Relaxed point defects in Cu2CrS4 (P-42m)

Each is one defect in a periodic cell, named by the atoms that it adds and removes. Nearby atoms may have rearranged, and its site needn't be the most stable one. Unless it was free, the lattice is the bulk crystal's, which may come from another functional.

One S vacancy (Cr9Cu18S35), relaxed in r2SCAN+rVV10:
62
Lattice="0 -5.2072 -10.2473 -10.4145 0 5.1237 -26.0362 5.2072 0" pbc="T T T"
S -22.08 -1.174 -8.965
S -4.021 -4.015 -8.924
S -11.7 -4 -6.486
S -6.412 -3.981 -6.386
S -24.841 -1.177 -6.416
S -19.627 -1.191 -6.398
S -14.425 -1.211 -6.394
S -27.231 1.201 -6.409
Cu -10.549 -2.534 -5.323
Cu -33.782 -0.142 -5.306
Cu -20.838 -2.604 -5.139
Cu -15.618 -2.616 -5.106
Cu -5.214 -2.581 -5.083
Cr -31.244 0.029 -5.088
Cu -28.636 0.03 -5.096
Cr -26.031 0.012 -5.119
Cu -23.431 0.003 -5.12
Cr -20.829 -0.002 -5.11
Cu -18.225 -0.011 -5.094
Cr -15.616 -0.02 -5.098
Cu -13.006 -0.024 -5.115
S -11.59 -1.254 -3.859
S -27.225 -1.185 -3.834
S -22.035 -1.211 -3.844
S -16.818 -1.217 -3.82
S -6.388 -1.164 -3.799
S -30.048 1.221 -3.804
S -24.831 1.211 -3.84
S -19.635 1.185 -3.813
S -24.818 3.911 -1.366
S -19.602 -1.189 -1.275
S -14.438 -1.196 -1.27
S -9.206 -1.201 -1.298
S -32.434 1.205 -1.265
S -22.013 1.199 -1.252
S -16.824 1.205 -1.27
S -11.614 1.2 -1.31
S -4.005 -1.206 -1.236
S -27.228 1.191 -1.239
Cu -10.406 -2.6 -0.011
Cr -20.808 0.006 0.022
Cu -18.213 0.015 0.034
Cr -15.618 0.017 0.014
Cu -13.019 0.012 -0.019
Cr -10.416 0 -0.029
Cu -7.814 -0.007 0
Cr -5.215 -0.008 0.03
Cu -31.247 2.597 0.037
Cu -20.835 2.62 0.038
Cu -15.619 2.619 -0.007
Cu -2.632 0.011 0.056
Cu -26.007 2.561 0.054
S -11.616 -1.195 1.253
S -24.818 1.168 1.313
S -19.628 1.205 1.314
S -14.407 1.223 1.272
S -9.229 1.194 1.264
S -32.461 4.003 1.303
S -27.101 4.127 1.293
S -16.811 1.19 3.857
S -30.05 4.033 3.885
Cr -10.484 -0.082 4.852

V in place of one Cr atom (Cr7Cu16S32V, charge +1), relaxed in r2SCAN+rVV10:
56
Lattice="-10.4145 0 0 0 -10.4145 0 -5.2072 -5.2072 10.2473" pbc="T T T"
Cu -10.406 -7.791 -0.001
Cu -5.188 -7.818 0.004
Cu -10.395 -2.64 0
S -4.011 -9.252 1.299
S -9.166 -9.197 1.291
S -6.387 -6.406 1.289
S -1.166 -6.398 1.299
S -9.216 -4.036 1.292
S -4.009 -4.035 1.291
S -6.381 -1.196 1.29
S -1.214 -1.236 1.298
S -9.244 -11.586 3.827
S -4.026 -11.597 3.828
S -11.62 -9.208 3.837
S -6.418 -9.209 3.836
S -9.235 -6.387 3.826
S -4.023 -6.393 3.822
S -11.626 -3.997 3.837
S -6.421 -3.997 3.83
Cu -10.421 -13.01 5.118
Cu -5.212 -13.013 5.119
Cr -10.427 -10.4 5.124
Cu -7.819 -10.413 5.121
Cr -5.219 -10.404 5.115
Cu -2.611 -10.41 5.118
Cu -10.418 -7.803 5.118
Cu -5.212 -7.804 5.118
Cr -10.428 -5.195 5.115
Cu -7.819 -5.205 5.121
Cr -5.22 -5.198 5.106
Cu -2.613 -5.206 5.12
S -11.621 -11.604 6.406
S -6.408 -11.603 6.404
S -9.223 -9.206 6.404
S -4.019 -9.21 6.399
S -11.619 -6.397 6.399
S -6.403 -6.39 6.4
S -9.229 -4.005 6.402
S -4.029 -4.015 6.4
S -6.437 -14.388 8.942
S -14.44 -11.604 8.939
S -9.219 -11.613 8.947
S -14.387 -6.446 8.925
S -9.223 -6.397 8.94
S -11.586 -14.438 8.957
S -11.595 -9.231 8.961
S -6.391 -9.232 8.961
Cr -15.615 -10.42 10.245
Cu -13.011 -10.432 10.236
Cr -10.406 -10.425 10.244
Cu -7.804 -10.433 10.243
Cu -10.396 -7.82 10.244
V -15.614 -5.211 10.235
Cu -12.978 -5.228 10.234
Cr -10.404 -5.216 10.245
Cu -7.828 -5.218 10.24

V in place of one Cr atom (Cr7Cu16S32V, atomic moments summing to 0.8 μB), loosely relaxed in r2SCAN+rVV10:
56
Lattice="-10.4145 0 0 0 -10.4145 0 -5.2072 -5.2072 10.2473" pbc="T T T"
V -10.405 -10.39 0.014
Cu -7.78 -10.404 0.005
Cr -5.204 -10.409 0.008
Cu -2.63 -10.41 0.013
Cu -5.202 -7.807 0.007
Cr -10.414 -5.193 0.006
Cu -7.809 -5.204 0.003
Cr -5.206 -5.203 0.005
Cu -2.604 -5.203 0.006
Cu -10.405 -2.621 0.01
Cu -5.209 -2.601 0.002
S -9.17 -9.162 1.31
S -4.02 -9.225 1.308
S -6.399 -6.395 1.293
S -1.18 -6.385 1.3
S -9.221 -4.011 1.301
S -4.017 -4.011 1.294
S -6.396 -1.181 1.299
S -1.223 -1.217 1.312
S -9.221 -11.607 3.849
S -4.008 -11.613 3.844
S -11.603 -9.223 3.845
S -6.405 -9.215 3.84
S -9.215 -6.407 3.842
S -4.007 -6.409 3.838
S -11.613 -4.01 3.844
S -6.412 -4.004 3.838
Cu -5.21 -13.017 5.125
Cu -13.016 -10.413 5.123
Cr -10.413 -10.414 5.135
Cu -7.809 -10.41 5.124
Cr -5.206 -10.412 5.123
Cu -10.412 -7.812 5.123
Cu -5.209 -7.81 5.126
Cu -13.018 -5.209 5.126
Cr -10.414 -5.21 5.124
Cu -7.812 -5.207 5.126
Cr -5.209 -5.207 5.115
Cu -10.416 -2.604 5.124
S -11.618 -11.618 6.411
S -6.405 -11.611 6.407
S -9.209 -9.209 6.413
S -4.004 -9.212 6.404
S -11.615 -6.411 6.404
S -6.402 -6.4 6.403
S -9.218 -4.01 6.408
S -4.016 -4.015 6.402
S -11.593 -14.426 8.961
S -6.448 -14.375 8.959
S -14.438 -11.585 8.954
S -9.22 -11.602 8.964
S -11.607 -9.218 8.964
S -6.399 -9.21 8.969
S -14.389 -6.429 8.955
S -9.223 -6.39 8.964
Cu -5.21 -12.98 10.245

V in place of one Cr atom (Cr15Cu32S64V, charge -1), loosely relaxed in r2SCAN+rVV10:
112
Lattice="0 10.4145 -10.2473 10.4145 0 -10.2473 -10.4145 0 -10.2473" pbc="T T T"
S 1.186 9.228 -26.912
Cu 0.003 7.813 -25.623
Cu 2.6 10.411 -25.624
S 1.2 6.409 -24.337
S -1.204 9.212 -24.337
S 4.005 9.214 -24.337
S 1.189 4.031 -21.772
S -1.203 6.428 -21.786
S 4.008 6.404 -21.776
S -3.987 9.21 -21.782
S 1.194 9.219 -21.782
S 6.378 9.221 -21.773
Cu -0.008 2.643 -20.497
Cu -2.602 5.222 -20.504
Cr 0 5.235 -20.495
Cu 2.601 5.218 -20.489
Cr 5.208 5.207 -20.491
Cu -5.2 7.814 -20.501
Cu -0.002 7.822 -20.497
Cu 5.192 7.812 -20.488
Cr 5.177 10.412 -20.496
Cu 7.771 10.409 -20.497
S 1.252 1.259 -19.21
S -1.194 4.034 -19.217
S 4.004 4.003 -19.218
S -4.008 6.409 -19.214
S 1.205 6.431 -19.207
S 6.41 6.411 -19.218
S -6.385 9.227 -19.217
S -1.198 9.217 -19.208
S 3.981 9.209 -19.206
S 9.162 9.158 -19.213
S -1.186 1.185 -16.667
S 4.01 1.194 -16.655
S -4.01 4.009 -16.654
S 1.194 4.01 -16.655
S 6.404 4.009 -16.653
S -6.404 6.403 -16.656
S -1.198 6.406 -16.652
S 4.009 6.404 -16.656
S 9.221 6.403 -16.655
S -4.007 9.215 -16.653
S 1.202 9.212 -16.652
S 6.404 9.22 -16.655
Cu -2.601 0.005 -15.378
Cr -0.001 0 -15.368
Cu -5.208 2.604 -15.371
Cu -0.007 2.601 -15.378
Cu 5.206 2.602 -15.371
Cu -7.81 5.208 -15.373
Cr -5.207 5.207 -15.371
Cu -2.605 5.208 -15.371
Cr 0 5.207 -15.37
Cu 2.602 5.208 -15.373
Cr 5.206 5.207 -15.371
Cu 7.812 5.208 -15.372
Cu -5.209 7.81 -15.373
Cu -0.005 7.813 -15.366
Cu 5.204 7.812 -15.373
Cr -5.207 10.413 -15.37
Cu -2.601 10.411 -15.368
Cr 0 10.413 -15.374
S -4.005 1.2 -14.089
S 1.202 1.204 -14.09
S 6.406 1.195 -14.087
S -6.406 4.009 -14.087
S -1.2 4.005 -14.089
S 4.006 4.009 -14.089
S 9.219 4.008 -14.087
S -4.01 6.406 -14.088
S 1.195 6.406 -14.086
S 6.405 6.407 -14.089
S -1.188 9.227 -14.077
S 4.008 9.219 -14.087
S -6.379 1.193 -11.528
S -1.195 1.194 -11.534
S 3.985 1.203 -11.538
S 9.157 1.253 -11.532
S -4.007 4.01 -11.529
S 1.204 3.984 -11.535
S 6.408 4.007 -11.524
S -1.187 6.381 -11.525
S 4.005 6.408 -11.524
S 1.259 9.16 -11.531
Cu 5.194 2.601 -10.256
Cu 2.601 5.194 -10.254
Cu -7.773 0.009 -10.249
Cr -5.18 0.002 -10.247
Cu -2.593 0.001 -10.247
Cr -0.001 -0.001 -10.246
Cu 2.591 0.001 -10.249
Cu -5.195 2.603 -10.243
Cu -0.002 2.592 -10.247
Cu -2.601 5.198 -10.243
Cr 0 5.178 -10.246
Cr 5.207 5.207 -10.249
Cu 0.006 7.771 -10.248
S -3.984 1.207 -8.958
S 1.196 1.196 -8.96
S 6.382 1.189 -8.972
S -1.207 3.984 -8.958
S 4.007 4.006 -8.966
S 1.193 6.381 -8.968
S -1.202 1.2 -6.407
S 4.007 1.198 -6.405
S 1.199 4.006 -6.405
Cu 2.601 0.005 -5.119
Cr 5.207 0 -5.122
Cu 0.002 2.6 -5.121
Cr 0.001 5.207 -5.123
S 1.186 1.187 -3.83
V 0.001 0 -0.001

One Cr vacancy (Cr8Cu18S36), relaxed in r2SCAN+rVV10:
62
Lattice="0 -5.2072 -10.2473 -10.4145 0 5.1237 -26.0362 5.2072 0" pbc="T T T"
S -22.201 -1.055 -9.212
S -3.914 -4.006 -9.059
S -25.533 -0.321 -8.92
S -16.835 -1.164 -8.84
S -6.195 -3.865 -6.621
S -14.383 -1.176 -6.459
S -11.334 -4.22 -6.422
S -19.677 -1.229 -6.421
S -27.194 1.19 -6.317
S -24.8 -1.228 -6.202
Cu -33.693 0.121 -5.622
Cu -10.752 -2.367 -5.477
Cu -15.548 -2.656 -5.234
Cr -31.21 0.081 -5.216
Cu -20.832 -2.628 -5.105
Cu -5.17 -2.549 -5.122
Cu -18.239 -0.126 -5.11
Cr -15.632 -0.08 -5.137
Cr -20.829 -0.032 -5.094
Cu -25.988 2.605 -5.078
Cu -28.618 0.025 -5.028
Cr -26.018 0.013 -4.991
Cu -23.413 0.034 -4.983
S -16.801 -1.348 -3.899
S -11.661 -1.174 -3.896
S -21.998 -1.232 -3.783
S -6.397 -1.198 -3.814
S -19.596 1.134 -3.818
S -30.089 1.216 -3.816
S -24.825 1.239 -3.726
S -3.917 -1.263 -1.266
S -9.193 -1.233 -1.294
S -19.628 -1.112 -1.275
S -14.399 -1.132 -1.256
S -11.599 1.18 -1.272
S -22.02 1.275 -1.284
S -32.45 1.191 -1.214
S -27.3 1.154 -1.235
S -16.817 1.244 -1.196
Cr -10.375 -0.016 -0.012
Cu -7.759 -0.041 -0.035
Cr -5.137 -0.036 -0.03
Cu -2.528 -0.016 -0.042
Cu -23.455 0.088 -0.03
Cr -20.835 0.08 0.016
Cu -31.177 2.569 0.031
Cu -20.832 2.681 -0.001
Cu -18.228 0.04 0.077
Cr -15.608 0.024 0.052
Cu -12.991 0.022 0.056
Cu -15.649 2.611 0.156
Cu -26.692 2.232 0.559
S -9.149 1.181 1.243
S -11.565 -1.188 1.306
S -24.935 1.123 1.339
S -19.66 1.268 1.326
S -32.377 4.004 1.283
S -14.403 1.187 1.363
S -27.391 4.019 1.572
S -16.76 1.122 3.783
S -29.962 4.039 3.87
S -35.813 4.882 4.389

P in place of one S atom (Cr8Cu16PS31, charge -1), relaxed in r2SCAN+rVV10:
56
Lattice="-10.4145 0 0 0 -10.4145 0 -5.2072 -5.2072 10.2473" pbc="T T T"
Cr -5.223 -10.411 0
Cu -5.21 -7.807 0.001
Cu -0.04 -7.82 0.006
Cu -7.809 -5.205 0
Cr -5.203 -5.203 0.001
Cr 0 -5.213 0
Cu -7.832 -0.011 0.016
P -9.271 -9.25 1.304
S -4.006 -9.219 1.272
S -6.402 -6.399 1.29
S -1.203 -6.399 1.296
S -9.221 -3.997 1.273
S -4 -3.996 1.273
S -6.414 -1.196 1.293
S -1.233 -1.224 1.278
S -9.209 -11.591 3.834
S -4.003 -11.606 3.834
S -11.566 -9.216 3.813
S -6.396 -9.211 3.836
S -9.212 -6.398 3.842
S -4.003 -6.4 3.834
S -11.605 -4.005 3.834
S -6.406 -3.996 3.835
Cu -10.412 -13.01 5.117
Cu -5.204 -13.009 5.122
Cr -10.401 -10.406 5.13
Cu -7.798 -10.408 5.122
Cr -5.191 -10.404 5.119
Cu -2.588 -10.394 5.094
Cu -10.41 -7.804 5.125
Cu -5.205 -7.803 5.124
Cu -13.014 -5.201 5.122
Cr -10.41 -5.199 5.123
Cu -7.808 -5.2 5.124
Cr -5.203 -5.198 5.114
S -11.619 -11.606 6.397
S -6.388 -11.597 6.41
S -9.202 -9.204 6.411
S -3.985 -9.201 6.394
S -11.61 -6.397 6.405
S -6.388 -6.385 6.411
S -9.212 -3.998 6.407
S -4.009 -4.005 6.404
S -6.457 -14.408 8.93
S -6.399 -9.232 8.949
S -14.408 -6.446 8.94
S -11.653 -14.411 8.997
S -14.419 -11.649 9
S -9.217 -11.615 8.968
S -11.614 -9.22 8.963
S -9.245 -6.399 8.951
Cu -7.808 -10.411 10.238
Cu -10.426 -7.806 10.243
Cu -5.225 -7.817 10.235
Cu -7.827 -5.22 10.231
Cr -5.223 -5.213 10.213

P in place of one S atom (Cr8Cu16PS31, charge +1), relaxed in r2SCAN+rVV10:
56
Lattice="-10.4145 0 0 0 -10.4145 0 -5.2072 -5.2072 10.2473" pbc="T T T"
Cr -0.212 -5.263 0.031
Cr -0.341 -0.059 0.013
Cr -5.526 -10.406 0.093
Cu -5.51 -7.79 0.068
Cu -8.018 -5.247 0.071
Cu -0.367 -7.891 0.153
Cu -8.168 -10.475 0.466
S -4.184 -3.959 1.174
S -1.575 -1.303 1.159
S -4.228 -9.198 1.254
S -1.494 -6.361 1.322
S -9.449 -4.017 1.283
S -6.557 -6.321 1.386
S -6.571 -1.267 1.453
P -9.71 -9.222 1.568
S -11.026 -9.269 3.469
S -3.803 -11.645 3.715
S -3.868 -6.26 3.743
S -6.162 -9.169 3.833
S -8.942 -6.311 3.797
S -11.383 -3.964 3.841
S -8.801 -11.73 3.991
S -6.241 -3.889 3.967
Cu -12.661 -10.408 4.72
Cr -4.875 -10.351 5.034
Cu -10.093 -7.831 4.954
Cu -4.922 -7.747 5.038
Cr -10.054 -10.448 5.073
Cu -12.822 -5.172 5.05
Cr -10.224 -5.223 5.096
Cr -5.011 -5.146 5.147
Cu -10.179 -13.046 5.196
Cu -4.901 -12.96 5.188
Cu -7.474 -10.363 5.209
Cu -7.605 -5.176 5.211
S -3.527 -9.132 6.133
S -11.427 -11.516 6.247
S -11.45 -6.527 6.23
S -8.986 -9.184 6.384
S -6.153 -6.425 6.4
S -3.754 -4.013 6.443
S -5.989 -11.473 6.451
S -9.099 -4.093 6.508
S -6.66 -14.44 8.93
S -6.538 -9.32 8.88
S -9.632 -6.348 8.935
S -9.493 -11.668 8.956
S -11.888 -9.253 8.955
S -14.618 -11.783 9.146
S -14.576 -6.382 9.128
S -12.102 -14.422 9.249
Cu -8.029 -10.429 10.147
Cu -8.137 -5.207 10.135
Cr -10.629 -10.401 10.232
Cu -5.439 -7.878 10.206
Cu -10.721 -7.808 10.225

P in place of one S atom (Cr8Cu16PS31, atomic moments summing to 0.7 μB), relaxed in r2SCAN+rVV10:
56
Lattice="-10.4145 0 0 0 -10.4145 0 -5.2072 -5.2072 10.2473" pbc="T T T"
Cu -5.233 -7.812 0.006
Cu -0.086 -7.833 0.023
Cr -0.011 -5.223 0.015
Cu -7.844 -0.075 0.038
Cr -5.24 -0.008 0.015
S -1.204 -1.19 1.24
P -9.265 -9.241 1.256
S -4.027 -9.222 1.279
S -6.407 -6.393 1.295
S -1.229 -6.399 1.304
S -9.222 -4.011 1.279
S -4.015 -3.999 1.262
S -6.414 -1.23 1.304
S -9.192 -11.596 3.816
S -4.003 -11.608 3.82
S -11.568 -9.197 3.794
S -6.393 -9.203 3.832
S -9.205 -6.39 3.833
S -4.006 -6.39 3.827
S -11.606 -4.001 3.826
S -6.407 -3.993 3.835
Cu -5.202 -13.005 5.116
Cr -10.393 -10.398 5.099
Cu -7.794 -10.406 5.117
Cr -5.187 -10.4 5.106
Cu -2.58 -10.392 5.064
Cu -10.402 -7.799 5.113
Cu -5.199 -7.798 5.116
Cr -10.41 -5.196 5.112
Cu -7.807 -5.195 5.124
Cr -5.202 -5.192 5.112
Cu -2.599 -5.196 5.114
Cu -10.402 -2.591 5.097
S -11.606 -11.593 6.365
S -6.38 -11.588 6.404
S -9.202 -9.204 6.393
S -3.971 -9.199 6.374
S -11.61 -6.399 6.39
S -6.391 -6.388 6.403
S -9.218 -3.995 6.4
S -4.001 -3.995 6.396
S -6.471 -14.41 8.907
S -11.627 -9.231 8.946
S -14.423 -6.45 8.912
S -11.686 -14.43 9.022
S -14.436 -11.67 9.019
S -9.231 -11.627 8.964
S -6.399 -9.249 8.951
S -9.265 -6.395 8.951
Cu -13.024 -10.421 10.244
Cr -10.422 -10.415 10.237
Cu -7.82 -10.417 10.236
Cu -10.439 -7.817 10.228
Cu -5.204 -7.832 10.228
Cu -7.847 -5.2 10.223
Cr -5.242 -5.226 10.15
